Relaxed structures: Pm-3m VTc(100) on I-42d AgGaSe2(101)

4 cells of VTc(100) on 1 of AgGaSe2(101), with [001] along [010]; the film is strained by +3.9% and −0.4% in the plane and −0.5% along its normal. The learned potential PET-MAD placed the film on the substrate, for up to three pairs of terminations. DFT then relaxed up to 6 Å on each side of the interface, with the rest of the substrate held and the rest of the film rigid, and the same atoms of each slab alone.

The interface (10 Ag, 10 Ga, 20 Se, 16 Tc and 16 V atoms), relaxed in r2SCAN+rVV10:
72
Lattice="5.9815 0 0 2.9908 6.2408 0 0 0 50.4" pbc="T T F"
Se 3.884 0.16 6.986
Ag 2.8 4.954 7.532
Ag 5.674 1.465 8.32
Se 4.622 3.883 8.812
Ga 6.063 5.856 9.148
Se 1.711 1.488 9.921
Ga 2.996 3.444 10.562
Se 7.474 5.259 11.046
Ag 5.981 1.016 11.868
Se 4.302 2.934 12.524
Ag 5.981 4.853 13.18
Se 1.495 0.619 13.998
Ga 2.991 2.449 14.493
Se 7.661 4.367 15.149
Ga 5.981 0.045 15.805
Se 4.486 1.875 16.3
Ag 5.981 3.882 17.117
Se 4.302 5.801 17.774
Ag 2.991 1.478 18.43
Se 7.477 3.485 19.248
Ga 2.991 5.315 19.742
Se 4.67 0.993 20.399
Ga 5.981 2.912 21.055
Se 4.486 4.742 21.55
Ag 2.991 0.508 22.367
Se 1.311 2.426 23.024
Ag 2.991 4.345 23.68
Se 4.486 0.111 24.498
Ga 5.981 1.941 24.992
Se 4.67 3.86 25.649
Ga 5.981 5.778 26.305
Se 1.495 1.368 26.8
Ag 2.838 3.511 27.523
Se 7.188 5.372 28.344
Ag 6.05 1.003 28.942
Se 4.35 2.863 29.636
Ga 5.621 4.8 30.183
Se 1.698 0.588 31.095
Se 7.648 4.82 31.833
Ga 4.69 1.994 31.904
Tc 0.244 0.346 33.228
Tc 3.187 0.336 33.24
Tc 6.132 3.54 33.353
Tc 3.204 3.554 33.35
V 1.652 1.957 34.623
V 4.646 1.847 34.656
V 4.677 5.017 34.673
V 7.682 5.089 34.66
Tc 0.176 0.362 36.189
Tc 3.17 0.358 36.186
Tc 3.172 3.474 36.211
Tc 6.16 3.475 36.206
V 1.675 1.923 37.617
V 4.665 1.913 37.626
V 4.666 5.04 37.629
V 7.657 5.037 37.625
Tc 0.179 0.358 39.158
Tc 3.17 0.358 39.158
Tc 3.17 3.479 39.158
Tc 6.16 3.479 39.158
V 1.674 1.921 40.58
V 4.665 1.921 40.58
V 4.665 5.041 40.58
V 7.656 5.041 40.58
Tc 0.178 0.36 42.174
Tc 3.169 0.36 42.174
Tc 3.169 3.48 42.174
Tc 6.16 3.48 42.174
V 1.679 1.922 43.411
V 4.669 1.922 43.411
V 4.669 5.042 43.411
V 7.66 5.042 43.411

The slab of I-42d AgGaSe2(101) alone (10 Ag, 10 Ga and 20 Se atoms), relaxed in r2SCAN+rVV10:
40
Lattice="5.9815 0 0 2.9908 6.2408 0 0 0 38.4" pbc="T T F"
Se 3.884 0.16 6.711
Ag 2.8 4.954 7.257
Ag 5.674 1.465 8.044
Se 4.622 3.883 8.537
Ga 6.063 5.856 8.873
Se 1.711 1.488 9.646
Ga 2.996 3.444 10.287
Se 7.474 5.259 10.771
Ag 5.981 1.016 11.592
Se 4.302 2.934 12.249
Ag 5.981 4.853 12.905
Se 1.495 0.619 13.723
Ga 2.991 2.449 14.217
Se 7.661 4.367 14.874
Ga 5.981 0.045 15.53
Se 4.486 1.875 16.025
Ag 5.981 3.882 16.842
Se 4.302 5.801 17.499
Ag 2.991 1.478 18.155
Se 7.477 3.485 18.973
Ga 2.991 5.315 19.467
Se 4.67 0.993 20.124
Ga 5.981 2.912 20.78
Se 4.486 4.742 21.275
Ag 2.991 0.508 22.092
Se 1.311 2.426 22.749
Ag 2.991 4.345 23.405
Se 4.486 0.111 24.223
Ga 5.981 1.941 24.717
Se 4.67 3.86 25.373
Ga 5.981 5.778 26.03
Se 1.495 1.368 26.524
Ag 2.99 3.38 27.384
Se 7.263 5.295 28
Ag 6.147 0.763 28.716
Se 4.63 2.866 29.39
Ga 5.982 4.839 30.018
Ga 2.634 2.499 30.588
Se 1.619 0.384 30.873
Se 7.573 4.252 31.689

The strained slab of Pm-3m VTc(100) alone (16 Tc and 16 V atoms), relaxed in r2SCAN+rVV10:
32
Lattice="5.9815 0 0 2.9908 6.2408 0 0 0 24" pbc="T T F"
Tc 0.155 0.314 7.002
Tc 3.146 0.314 7.002
Tc 3.146 3.434 7.002
Tc 6.137 3.434 7.002
V 1.647 1.872 8.238
V 4.637 1.872 8.238
V 4.637 4.993 8.238
V 7.628 4.993 8.238
Tc 0.152 0.312 9.833
Tc 3.143 0.312 9.833
Tc 3.143 3.433 9.833
Tc 6.134 3.433 9.833
V 1.648 1.871 11.231
V 4.638 1.871 11.231
V 4.638 4.992 11.231
V 7.629 4.992 11.231
Tc 0.153 0.311 12.778
Tc 3.143 0.311 12.778
Tc 3.143 3.431 12.778
Tc 6.134 3.431 12.778
V 1.648 1.873 14.2
V 4.639 1.873 14.2
V 4.639 4.994 14.2
V 7.63 4.994 14.2
Tc 0.152 0.313 15.794
Tc 3.143 0.313 15.794
Tc 3.143 3.433 15.794
Tc 6.134 3.433 15.794
V 1.652 1.875 17.031
V 4.643 1.875 17.031
V 4.643 4.995 17.031
V 7.634 4.995 17.031

The interface (10 Ag, 10 Ga, 20 Se, 16 Tc and 16 V atoms), relaxed in r2SCAN+rVV10:
72
Lattice="5.9815 0 0 2.9908 6.2408 0 0 0 50.4" pbc="T T F"
Se 3.884 0.16 7.025
Ag 2.8 4.954 7.571
Ag 5.674 1.465 8.358
Se 4.622 3.883 8.851
Ga 6.063 5.856 9.186
Se 1.711 1.488 9.96
Ga 2.996 3.444 10.601
Se 7.474 5.259 11.085
Ag 5.981 1.016 11.906
Se 4.302 2.934 12.562
Ag 5.981 4.853 13.219
Se 1.495 0.619 14.036
Ga 2.991 2.449 14.531
Se 7.661 4.367 15.187
Ga 5.981 0.045 15.844
Se 4.486 1.875 16.338
Ag 5.981 3.882 17.156
Se 4.302 5.801 17.812
Ag 2.991 1.478 18.469
Se 7.477 3.485 19.286
Ga 2.991 5.315 19.781
Se 4.67 0.993 20.437
Ga 5.981 2.912 21.094
Se 4.486 4.742 21.588
Ag 2.991 0.508 22.406
Se 1.311 2.426 23.062
Ag 2.991 4.345 23.718
Se 4.486 0.111 24.536
Ga 5.981 1.941 25.031
Se 4.67 3.86 25.687
Ga 5.981 5.778 26.343
Se 1.495 1.368 26.838
Ag 2.899 3.443 27.575
Se 7.269 5.362 28.322
Ag 5.976 1.1 28.968
Se 4.329 2.964 29.773
Ga 5.689 4.883 30.128
Se 1.74 0.622 31.064
Ga 4.751 1.771 31.897
Se 7.672 4.689 31.883
V 0.257 0.155 33.12
V 3.131 0.181 33.193
V 3.208 3.325 33.309
V 6.199 3.286 33.343
Tc 1.692 1.739 34.624
Tc 4.678 1.729 34.625
Tc 4.685 4.847 34.624
Tc 7.677 4.865 34.63
V 0.199 0.172 36.139
V 3.189 0.177 36.149
V 3.195 3.294 36.188
V 6.179 3.285 36.197
Tc 1.696 1.732 37.589
Tc 4.686 1.735 37.587
Tc 4.687 4.856 37.588
Tc 7.678 4.855 37.582
V 0.2 0.175 39.13
V 3.191 0.175 39.13
V 3.191 3.296 39.13
V 6.181 3.296 39.13
Tc 1.698 1.74 40.562
Tc 4.689 1.74 40.562
Tc 4.689 4.86 40.562
Tc 7.68 4.86 40.562
V 0.2 0.178 42.163
V 3.191 0.178 42.163
V 3.191 3.299 42.163
V 6.182 3.299 42.163
Tc 1.704 1.745 43.417
Tc 4.694 1.745 43.417
Tc 4.694 4.866 43.417
Tc 7.685 4.866 43.417

The strained slab of Pm-3m VTc(100) alone (16 Tc and 16 V atoms), relaxed in r2SCAN+rVV10:
32
Lattice="5.9815 0 0 2.9908 6.2408 0 0 0 24" pbc="T T F"
V 0.199 0.155 6.944
V 3.19 0.155 6.944
V 3.19 3.276 6.944
V 6.181 3.276 6.944
Tc 1.694 1.716 8.212
Tc 4.685 1.716 8.212
Tc 4.685 4.836 8.212
Tc 7.675 4.836 8.212
V 0.198 0.155 9.801
V 3.189 0.155 9.801
V 3.189 3.276 9.801
V 6.18 3.276 9.801
Tc 1.694 1.716 11.205
Tc 4.684 1.716 11.205
Tc 4.684 4.836 11.205
Tc 7.675 4.836 11.205
V 0.198 0.155 12.745
V 3.189 0.155 12.745
V 3.189 3.275 12.745
V 6.179 3.275 12.745
Tc 1.696 1.719 14.177
Tc 4.687 1.719 14.177
Tc 4.687 4.84 14.177
Tc 7.678 4.84 14.177
V 0.198 0.158 15.778
V 3.189 0.158 15.778
V 3.189 3.278 15.778
V 6.18 3.278 15.778
Tc 1.701 1.725 17.032
Tc 4.692 1.725 17.032
Tc 4.692 4.845 17.032
Tc 7.683 4.845 17.032

The interface (10 Ag, 10 Ga, 20 Se, 16 Tc and 16 V atoms), relaxed in r2SCAN+rVV10:
72
Lattice="5.9815 0 0 2.9908 6.2408 0 0 0 50.4" pbc="T T F"
Se 4.583 3.966 6.872
Se 1.618 1.597 7.692
Ga 5.629 5.726 7.961
Ga 2.992 3.384 8.547
Se 7.616 5.357 9.176
Ag 6.142 1.218 9.848
Se 4.273 2.935 10.566
Ag 5.981 4.845 11.187
Se 1.495 0.619 12.042
Ga 2.991 2.449 12.537
Se 7.661 4.367 13.193
Ga 5.981 0.045 13.849
Se 4.486 1.875 14.344
Ag 5.981 3.882 15.162
Se 4.302 5.801 15.818
Ag 2.991 1.478 16.474
Se 7.477 3.485 17.292
Ga 2.991 5.315 17.787
Se 4.67 0.993 18.443
Ga 5.981 2.912 19.099
Se 4.486 4.742 19.594
Ag 2.991 0.508 20.412
Se 1.311 2.426 21.068
Ag 2.991 4.345 21.724
Se 4.486 0.111 22.542
Ga 5.981 1.941 23.037
Se 4.67 3.86 23.693
Ga 5.981 5.778 24.349
Se 1.495 1.368 24.844
Ag 2.991 3.374 25.661
Se 7.293 5.293 26.318
Ag 6.179 0.812 27.094
Se 4.551 2.843 27.657
Ga 5.992 4.699 28.242
Se 1.774 0.333 29.152
Ga 3.177 2.34 29.548
Se 7.329 3.857 30.034
Ag 4.281 5.8 31.688
Se 4.227 2.444 31.824
Ag 7.313 5.616 31.872
V 2.923 3.977 33.45
V 5.655 3.993 33.434
V 2.823 1.104 33.495
V 5.741 1.101 33.487
Tc 1.294 2.558 34.826
Tc 4.285 5.666 34.766
Tc 7.273 5.683 34.773
Tc 4.293 2.552 34.893
V 2.784 0.973 36.366
V 5.795 0.973 36.367
V 2.776 4.137 36.352
V 5.798 4.141 36.352
Tc 1.296 2.558 37.786
Tc 4.286 2.557 37.791
Tc 4.285 5.678 37.772
Tc 7.277 5.676 37.775
V 2.79 0.998 39.318
V 5.78 0.998 39.318
V 2.79 4.118 39.318
V 5.78 4.118 39.318
Tc 1.297 2.562 40.75
Tc 4.288 2.562 40.75
Tc 4.288 5.683 40.75
Tc 7.279 5.683 40.75
V 2.79 1.001 42.351
V 5.781 1.001 42.351
V 2.79 4.122 42.351
V 5.78 4.122 42.351
Tc 1.302 2.568 43.605
Tc 4.293 2.568 43.605
Tc 4.293 5.688 43.605
Tc 7.284 5.688 43.605

The slab of I-42d AgGaSe2(101) alone (10 Ag, 10 Ga and 20 Se atoms), relaxed in r2SCAN+rVV10:
40
Lattice="5.9815 0 0 2.9908 6.2408 0 0 0 38.4" pbc="T T F"
Se 4.583 3.966 6.709
Se 1.618 1.597 7.529
Ga 5.629 5.726 7.798
Ga 2.992 3.384 8.384
Se 7.616 5.357 9.013
Ag 6.142 1.218 9.685
Se 4.273 2.935 10.403
Ag 5.981 4.845 11.024
Se 1.495 0.619 11.879
Ga 2.991 2.449 12.374
Se 7.661 4.367 13.03
Ga 5.981 0.045 13.686
Se 4.486 1.875 14.181
Ag 5.981 3.882 14.999
Se 4.302 5.801 15.655
Ag 2.991 1.478 16.311
Se 7.477 3.485 17.129
Ga 2.991 5.315 17.623
Se 4.67 0.993 18.28
Ga 5.981 2.912 18.936
Se 4.486 4.742 19.431
Ag 2.991 0.508 20.248
Se 1.311 2.426 20.905
Ag 2.991 4.345 21.561
Se 4.486 0.111 22.379
Ga 5.981 1.941 22.873
Se 4.67 3.86 23.53
Ga 5.981 5.778 24.186
Se 1.495 1.368 24.681
Ag 2.991 3.374 25.498
Se 7.293 5.293 26.155
Ag 6.006 0.949 26.827
Se 4.489 2.948 27.627
Ga 5.992 4.763 28.113
Se 1.721 0.477 28.772
Ga 3.079 2.358 29.528
Se 7.621 4.326 29.863
Ag 5.678 0.502 30.365
Ag 5.798 3.257 31.143
Se 3.89 1.814 31.691
